Relaxed structures from a DFT study of the fcc Ir(111) / one sheet of 2H-TaS2 / fcc Ir(111) junction

They can include metastable forms and reference structures, such as a clean host or a free molecule. Learned potentials proposed many of the starting structures, and made any amorphous part.

The stack (Ir127S18Ta9), relaxed in r2SCAN+rVV10 under constraints:
154
Lattice="9.8733 0 0 -4.9366 8.5505 0 0 0 39" pbc="T T F"
Ir 5.696 0.219 6.5
Ir 3.038 0.877 6.5
Ir 0.38 1.535 6.5
Ir 7.595 2.192 6.5
Ir 4.937 2.85 6.5
Ir 2.278 3.508 6.5
Ir -0.38 4.166 6.5
Ir 6.835 4.823 6.5
Ir 4.177 5.481 6.5
Ir 1.519 6.139 6.5
Ir -1.139 6.797 6.5
Ir -3.797 7.454 6.5
Ir 3.418 8.112 6.5
Ir 1.519 0.438 8.702
Ir 8.734 1.096 8.702
Ir 6.076 1.754 8.702
Ir 3.418 2.412 8.702
Ir 0.759 3.069 8.702
Ir -1.899 3.727 8.702
Ir 5.316 4.385 8.702
Ir 2.658 5.043 8.702
Ir 0 5.7 8.702
Ir -2.658 6.358 8.702
Ir 4.557 7.016 8.702
Ir 1.899 7.674 8.702
Ir -0.759 8.331 8.702
Ir -0.001 0.003 10.888
Ir 7.21 0.658 10.891
Ir 4.55 1.313 10.892
Ir 1.894 1.973 10.886
Ir -0.756 2.629 10.887
Ir 6.458 3.283 10.889
Ir 3.789 3.948 10.885
Ir 1.142 4.607 10.894
Ir -1.518 5.261 10.888
Ir 5.699 5.928 10.887
Ir 3.037 6.583 10.894
Ir 0.377 7.234 10.891
Ir -2.278 7.892 10.893
Ir 5.668 0.216 13.116
Ir 3.033 0.863 13.089
Ir 0.377 1.533 13.072
Ir 7.571 2.177 13.088
Ir 4.906 2.851 13.072
Ir 2.285 3.536 13.089
Ir -0.355 4.159 13.099
Ir 6.862 4.796 13.076
Ir 4.194 5.524 13.082
Ir 1.529 6.155 13.121
Ir -1.134 6.767 13.12
Ir -3.774 7.447 13.093
Ir 3.401 8.132 13.097
Ir 1.518 0.417 15.227
Ir 8.708 1.124 15.243
Ir 3.399 2.437 15.236
Ir 0.806 3.068 15.245
Ir -1.892 3.676 15.243
Ir 5.322 4.387 15.169
Ir 5.99 1.801 15.285
Ir 2.747 5.09 15.3
Ir 0.034 5.667 15.32
Ir -2.674 6.256 15.293
Ir 4.591 7.071 15.261
Ir 1.888 7.722 15.312
Ir -0.817 8.289 15.309
S 1.958 2.406 17.332
S -1.415 2.579 17.408
S 5.068 7.978 17.443
S 5.348 2.322 17.533
S 3.451 5.25 17.574
S -3.03 5.396 17.578
S 0.251 5.399 17.608
S 1.886 8.045 17.595
S -1.261 8.1 17.578
Ta 1.868 0.496 18.904
Ta 8.468 0.571 18.992
Ta 3.586 3.313 19.004
Ta 0.281 3.392 18.968
Ta 6.848 3.416 19.133
Ta 5.244 0.498 19.174
Ta -1.392 6.229 19.21
Ta 1.932 6.244 19.217
Ta 5.185 6.201 19.169
S 1.91 2.355 20.468
S -4.727 8.224 20.55
S -1.318 2.483 20.572
S -1.502 8.166 20.633
S 5.171 2.417 20.673
S 3.562 5.132 20.683
S 0.353 5.183 20.687
S 6.854 5.226 20.816
S 1.99 8.232 20.76
Ir 0.042 0.115 22.8
Ir 4.638 1.614 22.813
Ir 1.884 2.171 22.755
Ir -0.796 2.691 22.808
Ir 3.721 4.257 22.831
Ir 0.983 4.707 22.842
Ir -1.551 5.442 22.794
Ir 5.703 6.088 22.801
Ir -2.179 8.12 22.821
Ir 7.175 0.719 22.863
Ir 1.536 0.621 24.949
Ir 8.706 1.217 24.94
Ir 6.093 1.947 24.919
Ir 3.437 2.627 24.922
Ir -1.937 3.886 24.913
Ir 5.312 4.555 24.916
Ir 2.585 5.26 24.921
Ir -0.015 5.924 24.921
Ir -2.646 6.524 24.909
Ir 4.529 7.15 24.919
Ir 1.895 7.817 24.947
Ir -0.714 8.534 24.922
Ir 0.725 3.199 24.963
Ir 5.689 0.393 27.142
Ir 3.033 1.052 27.144
Ir 7.584 2.377 27.139
Ir 4.924 3.036 27.146
Ir 2.272 3.684 27.141
Ir -0.388 4.337 27.14
Ir 6.825 4.995 27.143
Ir 4.159 5.66 27.144
Ir 1.508 6.318 27.139
Ir -1.152 6.963 27.135
Ir -3.8 7.622 27.135
Ir 0.371 1.7 27.159
Ir 3.412 8.283 27.153
Ir -0.009 0.174 29.324
Ir 7.206 0.832 29.324
Ir 4.548 1.489 29.324
Ir 1.889 2.147 29.324
Ir -0.769 2.805 29.324
Ir 6.446 3.462 29.324
Ir 3.788 4.12 29.324
Ir 1.13 4.778 29.324
Ir -1.528 5.436 29.324
Ir 5.687 6.093 29.324
Ir 3.029 6.751 29.324
Ir 0.37 7.409 29.324
Ir -2.288 8.067 29.324
Ir 1.51 0.612 31.526
Ir 8.725 1.27 31.526
Ir 6.067 1.928 31.526
Ir 3.408 2.585 31.526
Ir 0.75 3.243 31.526
Ir -1.908 3.901 31.526
Ir 5.307 4.559 31.526
Ir 2.649 5.216 31.526
Ir -0.009 5.874 31.526
Ir -2.668 6.532 31.526
Ir 4.548 7.19 31.526
Ir 1.889 7.847 31.526
Ir -0.769 8.505 31.526

One of the parted halves (Ir65S18Ta9), relaxed in r2SCAN+rVV10 with the first 26 atoms held:
92
Lattice="9.8733 0 0 -4.9366 8.5505 0 0 0 39" pbc="T T F"
Ir 5.696 0.219 6.5
Ir 3.038 0.877 6.5
Ir 0.38 1.535 6.5
Ir 7.595 2.192 6.5
Ir 4.937 2.85 6.5
Ir 2.278 3.508 6.5
Ir -0.38 4.166 6.5
Ir 6.835 4.823 6.5
Ir 4.177 5.481 6.5
Ir 1.519 6.139 6.5
Ir -1.139 6.797 6.5
Ir -3.797 7.454 6.5
Ir 3.418 8.112 6.5
Ir 1.519 0.438 8.702
Ir 8.734 1.096 8.702
Ir 6.076 1.754 8.702
Ir 3.418 2.412 8.702
Ir 0.759 3.069 8.702
Ir -1.899 3.727 8.702
Ir 5.316 4.385 8.702
Ir 2.658 5.043 8.702
Ir 0 5.7 8.702
Ir -2.658 6.358 8.702
Ir 4.557 7.016 8.702
Ir 1.899 7.674 8.702
Ir -0.759 8.331 8.702
Ir 0 0.008 10.89
Ir 7.213 0.664 10.896
Ir 4.554 1.314 10.89
Ir 1.892 1.971 10.896
Ir -0.761 2.632 10.885
Ir 6.46 3.284 10.891
Ir 3.794 3.945 10.884
Ir 1.131 4.601 10.89
Ir -1.515 5.26 10.896
Ir 5.698 5.919 10.885
Ir 3.037 6.58 10.885
Ir 0.377 7.238 10.89
Ir -2.277 7.893 10.89
Ir 4.176 5.481 13.038
Ir 5.684 0.242 13.119
Ir 3.025 0.856 13.119
Ir 0.384 1.527 13.092
Ir 7.585 2.193 13.092
Ir 4.899 2.846 13.09
Ir 2.252 3.508 13.093
Ir -0.375 4.173 13.092
Ir 6.847 4.802 13.093
Ir 1.532 6.175 13.088
Ir -1.114 6.796 13.119
Ir -3.773 7.425 13.089
Ir 3.43 8.135 13.091
Ir 5.28 4.406 15.203
Ir 2.691 5.066 15.201
Ir 4.557 6.979 15.198
Ir 1.478 0.359 15.293
Ir 8.741 1.1 15.263
Ir 6.028 1.831 15.294
Ir 3.344 2.419 15.285
Ir 0.753 3.074 15.263
Ir -1.9 3.721 15.263
Ir 0.09 5.705 15.293
Ir -2.626 6.292 15.284
Ir 1.941 7.735 15.284
Ir -0.759 8.332 15.326
S -0.758 2.625 17.285
S 4.186 5.472 17.36
S 5.852 2.488 17.525
S 2.698 2.569 17.521
S 0.758 5.522 17.522
S -2.433 5.645 17.519
S 2.405 8.213 17.52
S -3.943 8.417 17.522
S -0.757 8.327 17.633
Ta 9.097 0.717 18.944
Ta 0.907 3.561 18.942
Ta 7.475 3.598 18.943
Ta 4.232 3.615 19.066
Ta 2.545 6.361 19.063
Ta 5.767 6.45 19.065
Ta 5.846 0.694 19.172
Ta 2.551 0.756 19.171
Ta -0.792 6.424 19.17
S -0.756 2.626 20.463
S 2.544 2.7 20.605
S 5.885 2.664 20.603
S -2.47 5.447 20.605
S 0.895 5.407 20.6
S 4.181 5.476 20.635
S 2.595 8.278 20.605
S -4.11 8.356 20.603
S -0.756 8.326 20.726

One of the parted halves (Ir65), relaxed in r2SCAN+rVV10 with the first 26 atoms held:
65
Lattice="9.8733 0 0 -4.9366 8.5505 0 0 0 39" pbc="T T F"
Ir 5.358 0.35 29.492
Ir 2.7 1.008 29.492
Ir 0.042 1.665 29.492
Ir 7.257 2.323 29.492
Ir 4.599 2.981 29.492
Ir 1.941 3.638 29.492
Ir -0.718 4.296 29.492
Ir 6.497 4.954 29.492
Ir 3.839 5.612 29.492
Ir 1.181 6.269 29.492
Ir -1.477 6.927 29.492
Ir -4.135 7.585 29.492
Ir 3.08 8.243 29.492
Ir 9.535 0.131 31.694
Ir 6.877 0.788 31.694
Ir 4.219 1.446 31.694
Ir 1.561 2.104 31.694
Ir -1.097 2.762 31.694
Ir 6.118 3.419 31.694
Ir 3.459 4.077 31.694
Ir 0.801 4.735 31.694
Ir -1.857 5.392 31.694
Ir 5.358 6.05 31.694
Ir 2.7 6.708 31.694
Ir 0.042 7.366 31.694
Ir -2.616 8.023 31.694
Ir 5.359 0.351 22.947
Ir 2.699 1.008 22.948
Ir 0.041 1.666 22.947
Ir 7.256 2.323 22.948
Ir 4.598 2.982 22.947
Ir 1.939 3.639 22.947
Ir -0.719 4.297 22.947
Ir 6.497 4.955 22.947
Ir 3.838 5.612 22.948
Ir 1.181 6.27 22.947
Ir -1.478 6.928 22.947
Ir -4.135 7.585 22.947
Ir 3.079 8.243 22.948
Ir 9.534 0.132 25.1
Ir 6.875 0.789 25.1
Ir 4.217 1.447 25.1
Ir 1.559 2.105 25.1
Ir -1.099 2.762 25.1
Ir 6.116 3.421 25.1
Ir 3.458 4.077 25.1
Ir 0.8 4.736 25.1
Ir -1.859 5.394 25.1
Ir 5.357 6.051 25.1
Ir 2.698 6.709 25.101
Ir 0.04 7.367 25.099
Ir -2.618 8.024 25.1
Ir 1.18 0.57 27.301
Ir 8.395 1.227 27.301
Ir 5.737 1.886 27.301
Ir 3.078 2.543 27.301
Ir 0.42 3.201 27.301
Ir 7.635 3.859 27.301
Ir 4.977 4.516 27.301
Ir 2.319 5.174 27.3
Ir -0.339 5.831 27.3
Ir -2.997 6.489 27.301
Ir 4.217 7.147 27.301
Ir 1.559 7.805 27.301
Ir -1.098 8.462 27.3
